Relaxed crystal structures

AsTe (Fm-3m), relaxed in r2SCANh:
{"group": "Fm-3m", "cell": {"a": 5.88}, "sites": [["As", "4a", 0, 0, 0], ["Te", "4b", 0.5, 0.5, 0.5]]}

HoTe (Fm-3m), relaxed in r2SCAN:
{"group": "Fm-3m", "cell": {"a": 6.108}, "sites": [["Ho", "4a", 0, 0, 0], ["Te", "4b", 0.5, 0.5, 0.5]]}

HoSb (Fm-3m), relaxed in r2SCAN:
{"group": "Fm-3m", "cell": {"a": 6.16}, "sites": [["Ho", "4a", 0, 0, 0], ["Sb", "4b", 0.5, 0.5, 0.5]]}
